Relaxed structures from a DFT study of C2H2 adsorbed on α-quartz SiO2(0001) with 9.7 geminal silanols per nm²

They can include metastable forms and reference structures, such as a clean host or a free molecule. Learned potentials proposed many of the starting structures, and made any amorphous part.

A slab (C2H30O84Si35), relaxed in r2SCAN+rVV10 with the first 56 atoms held:
151
Lattice="12.8783 0 0 -6.4392 11.153 0 0 0 30" pbc="T T F"
O 4.898 0.035 5
H 0.004 0.703 5.009
O 0.299 1.628 5
H 8.283 2.296 5.009
O 8.578 3.221 5
H 3.683 3.89 5.009
O 3.978 4.815 5
H -0.916 5.483 5.009
O -0.621 6.408 5
H 7.363 7.076 5.009
O 7.658 8.001 5
H 2.764 8.669 5.009
O 3.058 9.595 5
H -1.836 10.263 5.009
H 6.634 0.006 5.192
H 2.035 1.599 5.192
H 10.314 3.192 5.192
H 5.714 4.786 5.192
H 1.115 6.379 5.192
H -3.485 7.972 5.192
H 4.794 9.565 5.192
O 7.541 0.274 5.441
O 2.942 1.867 5.441
O -1.658 3.46 5.441
O 6.621 5.053 5.441
O 2.022 6.647 5.441
O -2.578 8.24 5.441
O 5.701 9.833 5.441
Si 4.106 0.968 6.098
Si -0.493 2.562 6.098
Si 7.786 4.155 6.098
Si 3.187 5.748 6.098
Si -1.413 7.341 6.098
Si 6.866 8.935 6.098
Si 2.267 10.528 6.098
O 9.677 0.513 6.697
O 5.077 2.107 6.697
O 0.478 3.7 6.697
O 8.757 5.293 6.697
O 4.157 6.887 6.697
O -0.442 8.48 6.697
O -5.042 10.073 6.697
O -0.869 1.538 7.291
O 7.41 3.131 7.291
O 2.81 4.724 7.291
O -1.789 6.317 7.291
O 6.49 7.911 7.291
O 1.891 9.504 7.291
O -2.709 11.097 7.291
Si 10.744 0.739 7.89
Si 6.144 2.333 7.89
Si 1.545 3.926 7.89
Si -3.054 5.519 7.89
Si 5.224 7.113 7.89
Si 0.625 8.706 7.89
Si -3.974 10.299 7.89
O 6.618 0.915 8.487
O 2.02 2.505 8.481
O 10.296 4.098 8.484
O 5.697 5.695 8.489
O 1.097 7.286 8.486
O -3.5 8.878 8.481
O 4.775 10.472 8.486
O 10.066 1.573 9.096
O 5.464 3.17 9.094
O 0.868 4.759 9.096
O 9.144 6.352 9.094
O 4.544 7.949 9.095
O -0.05 9.543 9.096
O -4.653 11.132 9.095
Si 1.748 1.475 9.695
Si 10.025 3.068 9.698
Si 5.427 4.663 9.703
Si 0.827 6.254 9.699
Si -3.774 7.847 9.694
Si 4.506 9.443 9.702
Si -0.088 11.037 9.702
O 4.898 0.091 10.377
O 0.294 1.686 10.366
O 8.573 3.273 10.375
O 3.978 4.877 10.383
O -0.629 6.456 10.369
O 7.651 8.057 10.365
O 3.058 9.654 10.386
O 7.494 0.123 10.821
O 2.888 1.711 10.816
O -1.711 3.307 10.818
O 6.571 4.895 10.822
O 1.967 6.492 10.821
O -2.634 8.083 10.815
O 5.651 9.68 10.819
Si 4.188 1.034 11.483
Si -0.409 2.628 11.477
Si 7.867 4.211 11.489
Si 3.266 5.816 11.492
Si -1.335 7.4 11.477
Si 6.95 8.997 11.479
Si 2.346 10.59 11.498
O 9.854 0.527 12.017
O 5.252 2.134 11.986
O 0.66 3.724 11.979
O 8.937 5.305 11.993
O 4.328 6.915 12.003
O -0.263 8.495 11.973
O -4.856 10.09 11.98
O 3.739 0.205 12.797
O -0.85 1.797 12.79
O 7.419 3.379 12.801
O 2.814 4.984 12.803
O -1.782 6.577 12.794
O 6.508 8.163 12.79
O 1.883 9.756 12.801
Si 10.787 0.889 13.292
Si 6.163 2.481 13.284
Si 1.564 4.075 13.28
Si -3.029 5.67 13.284
Si 5.256 7.267 13.287
Si 0.638 8.842 13.277
Si -3.948 10.448 13.276
O 6.876 1.221 14.002
O 2.303 2.822 13.988
O -2.284 4.426 14
O 5.991 6.012 13.994
O 1.37 7.596 13.998
O -3.203 9.198 13.984
O 5.104 10.792 13.991
H 6.454 0.358 14.169
H 1.893 1.955 14.176
H 10.193 3.553 14.188
H 5.583 5.142 14.178
H 0.961 6.727 14.182
H -3.612 8.329 14.173
H -1.272 9.528 14.233
H 4.689 9.926 14.187
O 1.56 0.182 14.287
O 9.902 1.805 14.317
H 4.29 3.195 14.283
O 5.243 3.392 14.286
H -0.321 4.768 14.277
O 0.633 4.964 14.289
H 7.973 6.375 14.284
O 8.926 6.572 14.289
O 4.367 8.185 14.306
O -0.316 9.719 14.284
H -5.834 11.142 14.259
H 8.976 1.541 14.441
H 3.414 8.006 14.359
H 1.012 9.93 16.242
C 2.026 10.211 16.405
C 3.168 10.531 16.584
H 4.179 10.818 16.741

A slab (C2H30O84Si35), relaxed in r2SCAN+rVV10 with the first 56 atoms held:
151
Lattice="12.8783 0 0 -6.4392 11.153 0 0 0 30" pbc="T T F"
O 4.898 0.035 5
H 0.004 0.703 5.009
O 0.299 1.628 5
H 8.283 2.296 5.009
O 8.578 3.221 5
H 3.683 3.89 5.009
O 3.978 4.815 5
H -0.916 5.483 5.009
O -0.621 6.408 5
H 7.363 7.076 5.009
O 7.658 8.001 5
H 2.764 8.669 5.009
O 3.058 9.595 5
H -1.836 10.263 5.009
H 6.634 0.006 5.192
H 2.035 1.599 5.192
H 10.314 3.192 5.192
H 5.714 4.786 5.192
H 1.115 6.379 5.192
H -3.485 7.972 5.192
H 4.794 9.565 5.192
O 7.541 0.274 5.441
O 2.942 1.867 5.441
O -1.658 3.46 5.441
O 6.621 5.053 5.441
O 2.022 6.647 5.441
O -2.578 8.24 5.441
O 5.701 9.833 5.441
Si 4.106 0.968 6.098
Si -0.493 2.562 6.098
Si 7.786 4.155 6.098
Si 3.187 5.748 6.098
Si -1.413 7.341 6.098
Si 6.866 8.935 6.098
Si 2.267 10.528 6.098
O 9.677 0.513 6.697
O 5.077 2.107 6.697
O 0.478 3.7 6.697
O 8.757 5.293 6.697
O 4.157 6.887 6.697
O -0.442 8.48 6.697
O -5.042 10.073 6.697
O -0.869 1.538 7.291
O 7.41 3.131 7.291
O 2.81 4.724 7.291
O -1.789 6.317 7.291
O 6.49 7.911 7.291
O 1.891 9.504 7.291
O -2.709 11.097 7.291
Si 10.744 0.739 7.89
Si 6.144 2.333 7.89
Si 1.545 3.926 7.89
Si -3.054 5.519 7.89
Si 5.224 7.113 7.89
Si 0.625 8.706 7.89
Si -3.974 10.299 7.89
O 6.616 0.913 8.486
O 2.017 2.506 8.486
O 10.299 4.098 8.481
O 5.696 5.693 8.485
O 1.099 7.288 8.487
O -3.501 8.879 8.483
O 4.777 10.471 8.483
O 10.064 1.572 9.094
O 5.466 3.168 9.096
O 0.868 4.762 9.095
O 9.147 6.353 9.096
O 4.546 7.947 9.096
O -0.055 9.543 9.095
O -4.651 11.133 9.096
Si 1.747 1.474 9.7
Si 10.024 3.067 9.694
Si 5.426 4.662 9.7
Si 0.831 6.256 9.701
Si -3.769 7.848 9.698
Si 4.506 9.441 9.697
Si -0.093 11.036 9.701
O 4.898 0.097 10.383
O 0.292 1.679 10.371
O 8.57 3.279 10.364
O 3.975 4.871 10.378
O -0.622 6.463 10.377
O 7.655 8.055 10.371
O 3.054 9.648 10.374
O 7.491 0.119 10.818
O 2.887 1.713 10.821
O -1.715 3.303 10.816
O 6.568 4.9 10.819
O 1.974 6.494 10.82
O -2.627 8.086 10.817
O 5.65 9.68 10.814
Si 4.186 1.037 11.492
Si -0.415 2.622 11.479
Si 7.869 4.217 11.478
Si 3.266 5.806 11.492
Si -1.329 7.406 11.485
Si 6.949 8.999 11.478
Si 2.348 10.589 11.485
O 9.858 0.532 11.986
O 5.247 2.137 12.004
O 0.654 3.719 11.977
O 8.939 5.313 11.98
O 4.337 6.896 12.006
O -0.259 8.499 11.991
O -4.858 10.093 11.98
O 3.734 0.205 12.803
O -0.862 1.797 12.796
O 7.428 3.383 12.79
O 2.809 4.971 12.796
O -1.782 6.578 12.798
O 6.5 8.173 12.793
O 1.901 9.762 12.798
Si 10.767 0.89 13.28
Si 6.175 2.487 13.287
Si 1.557 4.07 13.278
Si -3.032 5.669 13.276
Si 5.257 7.263 13.288
Si 0.654 8.853 13.286
Si -3.954 10.447 13.279
O 6.912 1.23 13.99
O 2.28 2.82 14.006
O -2.289 4.418 13.985
O 6.013 6.022 14.003
O 1.394 7.604 13.996
O -3.214 9.196 13.99
O 5.069 10.794 13.993
H 6.502 0.362 14.178
H 1.874 1.946 14.171
H 10.181 3.55 14.174
H -0.34 4.776 14.238
H 5.602 5.157 14.208
H 0.983 6.742 14.199
H -3.623 8.327 14.176
H 4.662 9.924 14.178
O 1.551 0.183 14.287
H 8.889 1.591 14.282
O 9.843 1.788 14.289
O 5.287 3.404 14.308
O 0.617 4.958 14.284
H 7.962 6.366 14.268
O 8.917 6.561 14.285
O 4.35 8.17 14.304
H -1.226 9.556 14.284
O -0.272 9.752 14.292
H -5.842 11.139 14.27
H 4.333 3.227 14.357
H 3.407 7.932 14.365
H 2.103 4.594 16.43
C 2.983 5.186 16.507
C 3.969 5.86 16.604
H 4.841 6.463 16.684

A slab (C2H30O84Si35), relaxed in r2SCAN+rVV10 with the first 56 atoms held:
151
Lattice="12.8783 0 0 -6.4392 11.153 0 0 0 30" pbc="T T F"
O 4.898 0.035 5
H 0.004 0.703 5.009
O 0.299 1.628 5
H 8.283 2.296 5.009
O 8.578 3.221 5
H 3.683 3.89 5.009
O 3.978 4.815 5
H -0.916 5.483 5.009
O -0.621 6.408 5
H 7.363 7.076 5.009
O 7.658 8.001 5
H 2.764 8.669 5.009
O 3.058 9.595 5
H -1.836 10.263 5.009
H 6.634 0.006 5.192
H 2.035 1.599 5.192
H 10.314 3.192 5.192
H 5.714 4.786 5.192
H 1.115 6.379 5.192
H -3.485 7.972 5.192
H 4.794 9.565 5.192
O 7.541 0.274 5.441
O 2.942 1.867 5.441
O -1.658 3.46 5.441
O 6.621 5.053 5.441
O 2.022 6.647 5.441
O -2.578 8.24 5.441
O 5.701 9.833 5.441
Si 4.106 0.968 6.098
Si -0.493 2.562 6.098
Si 7.786 4.155 6.098
Si 3.187 5.748 6.098
Si -1.413 7.341 6.098
Si 6.866 8.935 6.098
Si 2.267 10.528 6.098
O 9.677 0.513 6.697
O 5.077 2.107 6.697
O 0.478 3.7 6.697
O 8.757 5.293 6.697
O 4.157 6.887 6.697
O -0.442 8.48 6.697
O -5.042 10.073 6.697
O -0.869 1.538 7.291
O 7.41 3.131 7.291
O 2.81 4.724 7.291
O -1.789 6.317 7.291
O 6.49 7.911 7.291
O 1.891 9.504 7.291
O -2.709 11.097 7.291
Si 10.744 0.739 7.89
Si 6.144 2.333 7.89
Si 1.545 3.926 7.89
Si -3.054 5.519 7.89
Si 5.224 7.113 7.89
Si 0.625 8.706 7.89
Si -3.974 10.299 7.89
O 6.614 0.913 8.486
O 2.019 2.508 8.487
O 10.299 4.098 8.481
O 5.695 5.692 8.484
O 1.098 7.288 8.489
O -3.502 8.879 8.486
O 4.78 10.471 8.481
O 10.065 1.572 9.095
O 5.466 3.167 9.096
O 0.865 4.763 9.094
O 9.147 6.352 9.096
O 4.544 7.946 9.094
O -0.055 9.543 9.095
O -4.65 11.136 9.096
Si 1.752 1.476 9.702
Si 10.027 3.068 9.695
Si 5.425 4.662 9.698
Si 0.828 6.256 9.703
Si -3.772 7.847 9.699
Si 4.505 9.441 9.694
Si -0.094 11.036 9.702
O 4.897 0.093 10.386
O 0.299 1.684 10.377
O 8.573 3.279 10.366
O 3.973 4.867 10.376
O -0.622 6.47 10.383
O 7.65 8.05 10.369
O 3.051 9.651 10.364
O 7.49 0.121 10.819
O 2.894 1.716 10.821
O -1.711 3.304 10.816
O 6.568 4.901 10.816
O 1.971 6.488 10.822
O -2.632 8.085 10.821
O 5.645 9.676 10.815
Si 4.186 1.03 11.498
Si -0.411 2.627 11.482
Si 7.87 4.221 11.476
Si 3.267 5.804 11.489
Si -1.334 7.409 11.492
Si 6.944 8.993 11.476
Si 2.35 10.59 11.478
O 9.863 0.531 11.979
O 5.254 2.12 12.017
O 0.653 3.727 11.986
O 8.94 5.317 11.978
O 4.338 6.899 11.994
O -0.271 8.508 12.003
O -4.863 10.089 11.973
O 3.722 0.196 12.801
O -0.86 1.798 12.797
O 7.428 3.391 12.79
O 2.82 4.972 12.801
O -1.785 6.577 12.803
O 6.497 8.17 12.794
O 1.909 9.756 12.79
Si 10.77 0.888 13.275
Si 6.188 2.482 13.292
Si 1.564 4.074 13.284
Si -3.035 5.668 13.279
Si 5.25 7.263 13.284
Si 0.657 8.86 13.286
Si -3.962 10.435 13.276
O 6.945 1.233 13.991
O 2.276 2.814 14.002
O -2.296 4.415 13.986
O 5.995 6.019 14
O 1.393 7.605 13.993
O -3.23 9.188 13.997
O 5.075 10.791 13.984
H 6.53 0.368 14.188
H 1.854 1.951 14.169
H 10.172 3.548 14.175
H 5.593 5.146 14.188
H 0.984 6.735 14.177
H -3.639 8.319 14.181
H 4.667 9.922 14.173
H -5.872 11.121 14.234
O 1.523 0.158 14.284
H 8.883 1.582 14.259
O 9.838 1.775 14.286
O 5.302 3.398 14.316
H -0.31 4.789 14.283
O 0.643 4.985 14.286
H 7.958 6.36 14.276
O 8.912 6.556 14.289
H 3.373 7.968 14.283
O 4.327 8.165 14.289
O -0.231 9.778 14.306
H 4.375 3.134 14.44
H -1.185 9.599 14.359
H 2.859 0.368 16.225
C 3.871 0.652 16.399
C 5.011 0.974 16.588
H 6.02 1.262 16.755

A slab (C2H30O84Si35), relaxed in r2SCAN+rVV10 with the first 56 atoms held:
151
Lattice="12.8783 0 0 -6.4392 11.153 0 0 0 30" pbc="T T F"
O 4.898 0.035 5
H 0.004 0.703 5.009
O 0.299 1.628 5
H 8.283 2.296 5.009
O 8.578 3.221 5
H 3.683 3.89 5.009
O 3.978 4.815 5
H -0.916 5.483 5.009
O -0.621 6.408 5
H 7.363 7.076 5.009
O 7.658 8.001 5
H 2.764 8.669 5.009
O 3.058 9.595 5
H -1.836 10.263 5.009
H 6.634 0.006 5.192
H 2.035 1.599 5.192
H 10.314 3.192 5.192
H 5.714 4.786 5.192
H 1.115 6.379 5.192
H -3.485 7.972 5.192
H 4.794 9.565 5.192
O 7.541 0.274 5.441
O 2.942 1.867 5.441
O -1.658 3.46 5.441
O 6.621 5.053 5.441
O 2.022 6.647 5.441
O -2.578 8.24 5.441
O 5.701 9.833 5.441
Si 4.106 0.968 6.098
Si -0.493 2.562 6.098
Si 7.786 4.155 6.098
Si 3.187 5.748 6.098
Si -1.413 7.341 6.098
Si 6.866 8.935 6.098
Si 2.267 10.528 6.098
O 9.677 0.513 6.697
O 5.077 2.107 6.697
O 0.478 3.7 6.697
O 8.757 5.293 6.697
O 4.157 6.887 6.697
O -0.442 8.48 6.697
O -5.042 10.073 6.697
O -0.869 1.538 7.291
O 7.41 3.131 7.291
O 2.81 4.724 7.291
O -1.789 6.317 7.291
O 6.49 7.911 7.291
O 1.891 9.504 7.291
O -2.709 11.097 7.291
Si 10.744 0.739 7.89
Si 6.144 2.333 7.89
Si 1.545 3.926 7.89
Si -3.054 5.519 7.89
Si 5.224 7.113 7.89
Si 0.625 8.706 7.89
Si -3.974 10.299 7.89
O 6.616 0.913 8.485
O 2.017 2.507 8.486
O 10.299 4.098 8.481
O 5.694 5.692 8.485
O 1.099 7.289 8.491
O -3.502 8.879 8.484
O 4.778 10.472 8.484
O 10.064 1.573 9.095
O 5.467 3.167 9.096
O 0.866 4.763 9.094
O 9.147 6.353 9.096
O 4.546 7.947 9.096
O -0.055 9.543 9.094
O -4.651 11.135 9.096
Si 1.75 1.476 9.701
Si 10.025 3.068 9.695
Si 5.426 4.662 9.7
Si 0.829 6.255 9.704
Si -3.771 7.847 9.699
Si 4.508 9.441 9.698
Si -0.092 11.036 9.7
O 4.899 0.096 10.382
O 0.296 1.682 10.376
O 8.572 3.28 10.367
O 3.975 4.865 10.379
O -0.621 6.467 10.383
O 7.653 8.052 10.372
O 3.056 9.649 10.374
O 7.493 0.12 10.816
O 2.892 1.715 10.82
O -1.712 3.304 10.816
O 6.57 4.902 10.817
O 1.972 6.486 10.824
O -2.629 8.086 10.818
O 5.651 9.679 10.816
Si 4.188 1.035 11.492
Si -0.413 2.626 11.481
Si 7.871 4.223 11.478
Si 3.268 5.802 11.492
Si -1.332 7.408 11.489
Si 6.949 8.997 11.48
Si 2.35 10.591 11.483
O 9.861 0.533 11.986
O 5.253 2.131 12.004
O 0.653 3.725 11.983
O 8.941 5.318 11.98
O 4.338 6.896 11.998
O -0.267 8.507 11.997
O -4.857 10.09 11.98
O 3.732 0.203 12.799
O -0.86 1.8 12.797
O 7.428 3.393 12.791
O 2.818 4.969 12.803
O -1.784 6.581 12.802
O 6.498 8.172 12.795
O 1.902 9.763 12.796
Si 10.77 0.891 13.28
Si 6.182 2.487 13.285
Si 1.556 4.077 13.283
Si -3.034 5.671 13.281
Si 5.252 7.265 13.286
Si 0.653 8.858 13.285
Si -3.952 10.444 13.281
O 6.93 1.23 13.978
O 2.254 2.816 14.017
O -2.291 4.419 13.987
O 5.996 6.023 14.006
O 1.394 7.606 13.992
O -3.218 9.193 13.992
O 5.076 10.795 13.99
H 1.845 1.933 14.12
H 6.502 0.373 14.174
H 10.178 3.553 14.179
H 5.594 5.149 14.191
H 0.984 6.736 14.175
H -3.631 8.328 14.186
H 4.669 9.925 14.177
H -5.856 11.133 14.242
O 1.537 0.185 14.275
H 8.887 1.59 14.269
O 9.842 1.782 14.291
O 5.287 3.404 14.301
H -0.317 4.796 14.278
O 0.636 4.994 14.279
H 7.962 6.363 14.284
O 8.916 6.559 14.292
H 3.373 7.972 14.28
O 4.327 8.169 14.289
H -1.21 9.582 14.324
O -0.252 9.759 14.308
H 4.353 3.155 14.391
H 2.857 1.282 16.294
C 3.843 0.907 16.43
C 4.95 0.474 16.59
H 5.929 0.083 16.734
